Relaxed surfaces of NdMnIrSi2 (P4/nmm)

Miller indices refer to the conventional cell with roughly a = 4.1 Å, c = 9.9 Å. A slab's termination, or an adsorbate's site, needn't be the most stable one. Unless it was free, the lattice is the bulk crystal's, which may come from another functional.

A (103) slab (12 Ir, 12 Mn, 12 Nd and 24 Si atoms), relaxed in RPBE:
60
Lattice="4.2036 0 0 0 32.4943 0 0 0 22.146" pbc="T T F"
Si 1.051 10.619 7.803
Si 1.051 26.866 7.803
Mn 3.153 2.26 7.978
Mn 3.153 18.507 7.978
Ir 1.051 8.238 8.118
Ir 1.051 24.485 8.118
Si 3.153 16.077 8.213
Si 3.153 32.324 8.213
Nd 1.051 13.736 8.4
Nd 1.051 29.983 8.4
Nd 3.153 5.723 8.61
Ir 3.153 11.358 8.596
Nd 3.153 21.971 8.61
Ir 3.153 27.605 8.596
Si 1.051 3.303 8.885
Si 1.051 19.55 8.885
Mn 1.051 0.752 9.133
Si 3.153 8.91 9.064
Mn 1.051 16.999 9.133
Si 3.153 25.157 9.064
Si 1.051 7.315 10.343
Si 1.051 23.562 10.343
Mn 3.153 15.319 10.54
Mn 3.153 31.566 10.54
Si 3.153 12.828 10.553
Si 3.153 29.075 10.553
Ir 1.051 4.887 10.8
Ir 1.051 21.134 10.8
Nd 1.051 10.538 11.021
Nd 1.051 26.786 11.021
Nd 3.153 2.379 11.125
Nd 3.153 18.627 11.125
Ir 3.153 8.031 11.346
Ir 3.153 24.278 11.346
Si 1.051 0.09 11.593
Mn 1.051 13.846 11.606
Si 1.051 16.337 11.593
Mn 1.051 30.093 11.606
Si 3.153 5.603 11.803
Si 3.153 21.85 11.803
Mn 3.153 12.166 13.013
Mn 3.153 28.413 13.013
Si 1.051 4.008 13.082
Si 1.051 20.255 13.082
Si 3.153 9.615 13.261
Si 3.153 25.862 13.261
Ir 1.051 1.56 13.55
Nd 1.051 7.194 13.536
Ir 1.051 17.807 13.55
Nd 1.051 23.441 13.536
Nd 3.153 15.429 13.746
Nd 3.153 31.676 13.746
Si 1.051 13.088 13.933
Si 1.051 29.335 13.933
Ir 3.153 4.68 14.028
Ir 3.153 20.927 14.028
Mn 1.051 10.658 14.168
Mn 1.051 26.905 14.168
Si 3.153 2.299 14.343
Si 3.153 18.546 14.343

A (103) slab with O added as an adsorbate (24 Ir, 24 Mn, 24 Nd, 1 O and 48 Si atoms, net moment 0.6 μB), relaxed in RPBE with the first 64 atoms held:
121
Lattice="8.4072 0 0 0 32.4943 0 0 0 22.146" pbc="T T F"
Si 1.051 10.619 6.553
Si 5.254 10.619 6.553
Si 1.051 26.866 6.553
Si 5.254 26.866 6.553
Mn 3.153 2.26 6.728
Mn 7.356 2.26 6.728
Mn 3.153 18.507 6.728
Mn 7.356 18.507 6.728
Ir 1.051 8.238 6.868
Ir 5.254 8.238 6.868
Ir 1.051 24.485 6.868
Ir 5.254 24.485 6.868
Si 3.153 16.077 6.963
Si 7.356 16.077 6.963
Si 3.153 32.324 6.963
Si 7.356 32.324 6.963
Nd 1.051 13.736 7.15
Nd 5.254 13.736 7.15
Nd 1.051 29.983 7.15
Nd 5.254 29.983 7.15
Ir 3.153 11.358 7.346
Ir 7.356 11.358 7.346
Ir 3.153 27.605 7.346
Ir 7.356 27.605 7.346
Nd 3.153 5.723 7.36
Nd 7.356 5.723 7.36
Nd 3.153 21.971 7.36
Nd 7.356 21.971 7.36
Si 1.051 3.303 7.635
Si 5.254 3.303 7.635
Si 1.051 19.55 7.635
Si 5.254 19.55 7.635
Si 3.153 8.91 7.814
Si 7.356 8.91 7.814
Si 3.153 25.157 7.814
Si 7.356 25.157 7.814
Mn 1.051 0.752 7.883
Mn 5.254 0.752 7.883
Mn 1.051 16.999 7.883
Mn 5.254 16.999 7.883
Si 1.051 7.315 9.093
Si 5.254 7.315 9.093
Si 1.051 23.562 9.093
Si 5.254 23.562 9.093
Si 3.153 12.828 9.303
Si 7.356 12.828 9.303
Mn 3.153 15.319 9.29
Mn 7.356 15.319 9.29
Si 3.153 29.075 9.303
Si 7.356 29.075 9.303
Mn 3.153 31.566 9.29
Mn 7.356 31.566 9.29
Ir 1.051 4.887 9.55
Ir 5.254 4.887 9.55
Ir 1.051 21.134 9.55
Ir 5.254 21.134 9.55
Nd 1.051 10.538 9.771
Nd 5.254 10.538 9.771
Nd 1.051 26.786 9.771
Nd 5.254 26.786 9.771
Nd 3.153 2.379 9.875
Nd 7.356 2.379 9.875
Nd 3.153 18.627 9.875
Nd 7.356 18.627 9.875
Ir 3.153 8.034 10.099
Ir 7.356 8.034 10.099
Ir 3.152 24.279 10.096
Ir 7.357 24.279 10.096
Si 1.051 0.087 10.335
Si 5.254 0.087 10.335
Mn 1.051 13.808 10.328
Si 1.051 16.3 10.335
Mn 1.051 30.096 10.345
Mn 5.254 30.095 10.345
Mn 5.254 13.842 10.359
Si 5.254 16.323 10.368
Si 3.153 5.604 10.549
Si 7.356 5.604 10.549
Si 3.154 21.852 10.549
Si 7.355 21.852 10.549
Mn 3.17 12.177 11.736
Mn 7.339 12.177 11.736
Si 1.051 4.017 11.843
Si 5.254 4.018 11.844
Si 1.051 20.315 11.846
Si 5.254 20.256 11.84
Mn 3.153 28.417 11.76
Mn 7.356 28.417 11.76
Si 3.153 9.638 12.005
Si 7.356 9.638 12.005
Si 3.154 25.872 12.009
Si 7.355 25.872 12.009
Ir 1.051 17.881 12.212
Ir 1.051 1.554 12.292
Ir 5.254 1.554 12.292
Nd 1.051 7.207 12.28
Nd 5.254 7.209 12.28
Ir 5.254 17.813 12.282
Nd 5.254 23.45 12.288
Nd 1.051 23.467 12.286
Nd 3.153 31.682 12.495
Nd 7.356 31.682 12.495
Nd 3.018 15.387 12.642
Nd 7.491 15.387 12.642
Si 1.051 13.078 12.665
Si 5.254 13.129 12.697
Si 1.051 29.344 12.669
Si 5.254 29.344 12.67
Ir 3.152 4.685 12.774
Ir 7.357 4.685 12.774
Ir 3.161 20.953 12.779
Ir 7.348 20.953 12.779
Mn 1.051 10.668 12.921
Mn 5.254 10.693 12.919
Mn 1.051 26.915 12.917
Mn 5.254 26.915 12.919
Si 3.152 2.308 13.083
Si 7.357 2.308 13.083
Si 3.159 18.567 13.065
Si 7.35 18.567 13.065
O 1.051 14.48 13.672

A (103) slab with O added as an adsorbate (24 Ir, 24 Mn, 24 Nd, 1 O and 48 Si atoms, net moment 0.1 μB), relaxed in RPBE with the first 64 atoms held:
121
Lattice="8.4072 0 0 0 32.4943 0 0 0 22.146" pbc="T T F"
Si 1.051 10.619 6.553
Si 5.254 10.619 6.553
Si 1.051 26.866 6.553
Si 5.254 26.866 6.553
Mn 3.153 2.26 6.728
Mn 7.356 2.26 6.728
Mn 3.153 18.507 6.728
Mn 7.356 18.507 6.728
Ir 1.051 8.238 6.868
Ir 5.254 8.238 6.868
Ir 1.051 24.485 6.868
Ir 5.254 24.485 6.868
Si 3.153 16.077 6.963
Si 7.356 16.077 6.963
Si 3.153 32.324 6.963
Si 7.356 32.324 6.963
Nd 1.051 13.736 7.15
Nd 5.254 13.736 7.15
Nd 1.051 29.983 7.15
Nd 5.254 29.983 7.15
Ir 3.153 11.358 7.346
Ir 7.356 11.358 7.346
Ir 3.153 27.605 7.346
Ir 7.356 27.605 7.346
Nd 3.153 5.723 7.36
Nd 7.356 5.723 7.36
Nd 3.153 21.971 7.36
Nd 7.356 21.971 7.36
Si 1.051 3.303 7.635
Si 5.254 3.303 7.635
Si 1.051 19.55 7.635
Si 5.254 19.55 7.635
Si 3.153 8.91 7.814
Si 7.356 8.91 7.814
Si 3.153 25.157 7.814
Si 7.356 25.157 7.814
Mn 1.051 0.752 7.883
Mn 5.254 0.752 7.883
Mn 1.051 16.999 7.883
Mn 5.254 16.999 7.883
Si 1.051 7.315 9.093
Si 5.254 7.315 9.093
Si 1.051 23.562 9.093
Si 5.254 23.562 9.093
Si 3.153 12.828 9.303
Si 7.356 12.828 9.303
Mn 3.153 15.319 9.29
Mn 7.356 15.319 9.29
Si 3.153 29.075 9.303
Si 7.356 29.075 9.303
Mn 3.153 31.566 9.29
Mn 7.356 31.566 9.29
Ir 1.051 4.887 9.55
Ir 5.254 4.887 9.55
Ir 1.051 21.134 9.55
Ir 5.254 21.134 9.55
Nd 1.051 10.538 9.771
Nd 5.254 10.538 9.771
Nd 1.051 26.786 9.771
Nd 5.254 26.786 9.771
Nd 3.153 2.379 9.875
Nd 7.356 2.379 9.875
Nd 3.153 18.627 9.875
Nd 7.356 18.627 9.875
Ir 3.158 8.034 10.096
Ir 7.35 8.033 10.119
Ir 3.153 24.278 10.095
Ir 7.356 24.278 10.096
Si 1.051 0.082 10.334
Si 5.255 0.082 10.335
Mn 1.052 13.849 10.344
Mn 5.256 13.848 10.34
Si 1.049 16.336 10.335
Si 5.253 16.331 10.336
Mn 1.051 30.091 10.347
Mn 5.254 30.091 10.346
Si 3.156 5.6 10.546
Si 3.153 21.848 10.549
Si 7.356 21.848 10.55
Si 7.358 5.596 10.558
Mn 3.132 12.183 11.745
Si 1.05 3.995 11.836
Si 5.25 3.993 11.839
Mn 7.354 12.142 11.754
Si 1.051 20.256 11.841
Si 5.253 20.255 11.841
Mn 3.152 28.407 11.759
Mn 7.356 28.406 11.759
Si 3.114 9.643 11.96
Si 7.411 9.574 12.015
Si 3.153 25.86 12.011
Si 7.356 25.86 12.012
Ir 1.05 1.535 12.298
Ir 5.253 1.536 12.297
Nd 1.092 7.157 12.291
Ir 1.045 17.793 12.296
Ir 5.249 17.789 12.298
Nd 1.051 23.441 12.283
Nd 5.256 23.441 12.284
Nd 5.279 7.182 12.358
Nd 3.148 15.428 12.489
Nd 7.352 15.426 12.488
Nd 3.152 31.668 12.49
Nd 7.357 31.663 12.49
Si 5.239 13.056 12.64
Si 1.032 13.103 12.671
Si 1.051 29.329 12.669
Si 5.254 29.329 12.668
Ir 7.353 4.645 12.77
Ir 3.149 4.668 12.768
Ir 3.153 20.921 12.771
Ir 7.356 20.915 12.771
Mn 1.09 10.691 12.909
Mn 1.051 26.9 12.92
Mn 5.254 26.9 12.92
Mn 5.188 10.639 12.984
Si 3.151 2.291 13.083
Si 7.356 2.269 13.097
Si 3.147 18.546 13.086
Si 7.35 18.54 13.09
O 6.334 9.08 13.327

A (103) slab (24 Ir, 24 Mn, 24 Nd and 48 Si atoms), relaxed in RPBE with the first 64 atoms held:
120
Lattice="8.4072 0 0 0 32.4943 0 0 0 22.146" pbc="T T F"
Si 1.051 10.619 6.553
Si 5.254 10.619 6.553
Si 1.051 26.866 6.553
Si 5.254 26.866 6.553
Mn 3.153 2.26 6.728
Mn 7.356 2.26 6.728
Mn 3.153 18.507 6.728
Mn 7.356 18.507 6.728
Ir 1.051 8.238 6.868
Ir 5.254 8.238 6.868
Ir 1.051 24.485 6.868
Ir 5.254 24.485 6.868
Si 3.153 16.077 6.963
Si 7.356 16.077 6.963
Si 3.153 32.324 6.963
Si 7.356 32.324 6.963
Nd 1.051 13.736 7.15
Nd 5.254 13.736 7.15
Nd 1.051 29.983 7.15
Nd 5.254 29.983 7.15
Ir 3.153 11.358 7.346
Ir 7.356 11.358 7.346
Ir 3.153 27.605 7.346
Ir 7.356 27.605 7.346
Nd 3.153 5.723 7.36
Nd 7.356 5.723 7.36
Nd 3.153 21.971 7.36
Nd 7.356 21.971 7.36
Si 1.051 3.303 7.635
Si 5.254 3.303 7.635
Si 1.051 19.55 7.635
Si 5.254 19.55 7.635
Si 3.153 8.91 7.814
Si 7.356 8.91 7.814
Si 3.153 25.157 7.814
Si 7.356 25.157 7.814
Mn 1.051 0.752 7.883
Mn 5.254 0.752 7.883
Mn 1.051 16.999 7.883
Mn 5.254 16.999 7.883
Si 1.051 7.315 9.093
Si 5.254 7.315 9.093
Si 1.051 23.562 9.093
Si 5.254 23.562 9.093
Si 3.153 12.828 9.303
Si 7.356 12.828 9.303
Mn 3.153 15.319 9.29
Mn 7.356 15.319 9.29
Si 3.153 29.075 9.303
Si 7.356 29.075 9.303
Mn 3.153 31.566 9.29
Mn 7.356 31.566 9.29
Ir 1.051 4.887 9.55
Ir 5.254 4.887 9.55
Ir 1.051 21.134 9.55
Ir 5.254 21.134 9.55
Nd 1.051 10.538 9.771
Nd 5.254 10.538 9.771
Nd 1.051 26.786 9.771
Nd 5.254 26.786 9.771
Nd 3.153 2.379 9.875
Nd 7.356 2.379 9.875
Nd 3.153 18.627 9.875
Nd 7.356 18.627 9.875
Ir 3.153 8.032 10.098
Ir 7.356 8.032 10.098
Ir 3.153 24.279 10.098
Ir 7.356 24.279 10.098
Si 1.051 0.087 10.336
Si 5.254 0.087 10.336
Mn 1.051 13.847 10.346
Mn 5.254 13.847 10.347
Si 1.051 16.334 10.336
Si 5.254 16.334 10.336
Mn 1.051 30.095 10.346
Mn 5.254 30.095 10.346
Si 3.153 5.6 10.549
Si 7.356 5.6 10.549
Si 3.153 21.847 10.549
Si 7.356 21.847 10.549
Si 1.051 4.014 11.843
Si 5.254 4.014 11.843
Mn 3.153 12.167 11.76
Mn 7.356 12.167 11.76
Si 1.051 20.263 11.844
Si 5.254 20.261 11.844
Mn 3.153 28.413 11.76
Mn 7.356 28.413 11.76
Si 3.153 9.62 12.01
Si 7.356 9.62 12.01
Si 3.153 25.866 12.01
Si 7.356 25.866 12.01
Ir 1.051 1.55 12.295
Ir 5.254 1.55 12.295
Nd 1.051 7.2 12.281
Nd 5.254 7.2 12.281
Ir 1.051 17.8 12.294
Ir 5.254 17.798 12.295
Nd 1.051 23.448 12.282
Nd 5.254 23.447 12.281
Nd 3.153 15.433 12.496
Nd 7.356 15.433 12.496
Nd 3.153 31.679 12.494
Nd 7.356 31.679 12.494
Si 1.051 13.094 12.67
Si 5.254 13.095 12.671
Si 1.051 29.34 12.669
Si 5.254 29.339 12.669
Ir 3.153 4.679 12.774
Ir 7.356 4.679 12.774
Ir 3.153 20.927 12.774
Ir 7.356 20.927 12.774
Mn 1.051 10.664 12.917
Mn 5.254 10.665 12.917
Mn 1.051 26.909 12.918
Mn 5.254 26.909 12.918
Si 3.153 2.303 13.086
Si 7.356 2.303 13.086
Si 3.153 18.551 13.086
Si 7.356 18.551 13.086

A (103) slab with O2H added as an adsorbate (1 H, 24 Ir, 24 Mn, 24 Nd, 2 O and 48 Si atoms, net moment 0.3 μB), relaxed in RPBE with the first 64 atoms held:
123
Lattice="8.4072 0 0 0 32.4943 0 0 0 22.146" pbc="T T F"
Si 1.051 10.619 6.553
Si 5.254 10.619 6.553
Si 1.051 26.866 6.553
Si 5.254 26.866 6.553
Mn 3.153 2.26 6.728
Mn 7.356 2.26 6.728
Mn 3.153 18.507 6.728
Mn 7.356 18.507 6.728
Ir 1.051 8.238 6.868
Ir 5.254 8.238 6.868
Ir 1.051 24.485 6.868
Ir 5.254 24.485 6.868
Si 3.153 16.077 6.963
Si 7.356 16.077 6.963
Si 3.153 32.324 6.963
Si 7.356 32.324 6.963
Nd 1.051 13.736 7.15
Nd 5.254 13.736 7.15
Nd 1.051 29.983 7.15
Nd 5.254 29.983 7.15
Ir 3.153 11.358 7.346
Ir 7.356 11.358 7.346
Ir 3.153 27.605 7.346
Ir 7.356 27.605 7.346
Nd 3.153 5.723 7.36
Nd 7.356 5.723 7.36
Nd 3.153 21.971 7.36
Nd 7.356 21.971 7.36
Si 1.051 3.303 7.635
Si 5.254 3.303 7.635
Si 1.051 19.55 7.635
Si 5.254 19.55 7.635
Si 3.153 8.91 7.814
Si 7.356 8.91 7.814
Si 3.153 25.157 7.814
Si 7.356 25.157 7.814
Mn 1.051 0.752 7.883
Mn 5.254 0.752 7.883
Mn 1.051 16.999 7.883
Mn 5.254 16.999 7.883
Si 1.051 7.315 9.093
Si 5.254 7.315 9.093
Si 1.051 23.562 9.093
Si 5.254 23.562 9.093
Si 3.153 12.828 9.303
Si 7.356 12.828 9.303
Mn 3.153 15.319 9.29
Mn 7.356 15.319 9.29
Si 3.153 29.075 9.303
Si 7.356 29.075 9.303
Mn 3.153 31.566 9.29
Mn 7.356 31.566 9.29
Ir 1.051 4.887 9.55
Ir 5.254 4.887 9.55
Ir 1.051 21.134 9.55
Ir 5.254 21.134 9.55
Nd 1.051 10.538 9.771
Nd 5.254 10.538 9.771
Nd 1.051 26.786 9.771
Nd 5.254 26.786 9.771
Nd 3.153 2.379 9.875
Nd 7.356 2.379 9.875
Nd 3.153 18.627 9.875
Nd 7.356 18.627 9.875
Ir 3.153 8.026 10.095
Ir 7.356 8.026 10.095
Ir 3.154 24.285 10.095
Ir 7.355 24.285 10.095
Si 1.051 0.086 10.335
Si 5.254 0.087 10.335
Mn 1.051 13.85 10.326
Si 1.051 16.351 10.315
Mn 1.051 30.095 10.344
Mn 5.254 30.095 10.345
Mn 5.254 13.809 10.372
Si 5.254 16.289 10.372
Si 3.153 5.597 10.55
Si 7.356 5.597 10.55
Si 3.149 21.857 10.537
Si 7.359 21.857 10.537
Mn 3.172 12.137 11.72
Mn 7.337 12.137 11.72
Si 1.051 4.007 11.842
Si 5.254 4.008 11.84
Mn 3.152 28.422 11.759
Mn 7.357 28.422 11.759
Si 1.05 20.218 11.852
Si 5.254 20.321 11.876
Si 3.164 9.604 12.011
Si 7.345 9.604 12.011
Si 3.151 25.882 12.007
Si 7.358 25.882 12.007
Ir 5.254 17.87 12.207
Ir 1.051 1.547 12.294
Ir 5.255 1.55 12.294
Nd 1.051 7.176 12.282
Nd 5.254 7.185 12.286
Nd 1.051 23.456 12.278
Nd 5.254 23.49 12.275
Ir 1.05 17.825 12.36
Nd 3.153 31.68 12.495
Nd 7.356 31.68 12.495
Si 1.051 12.907 12.562
Si 5.254 13.008 12.643
Nd 3.042 15.395 12.684
Nd 7.466 15.395 12.684
Si 1.051 29.348 12.671
Si 5.255 29.35 12.671
Ir 3.154 4.672 12.774
Ir 7.355 4.672 12.774
Ir 3.138 21.026 12.773
Ir 7.369 21.026 12.773
Mn 1.051 10.535 12.945
Mn 5.254 10.619 12.933
Mn 1.051 26.921 12.92
Mn 5.254 26.923 12.915
Si 3.2 18.669 13.018
Si 7.309 18.67 13.018
Si 3.152 2.298 13.087
Si 7.357 2.298 13.087
O 1.05 15.998 13.553
O 5.255 14.399 13.906
H 5.255 14.05 14.815
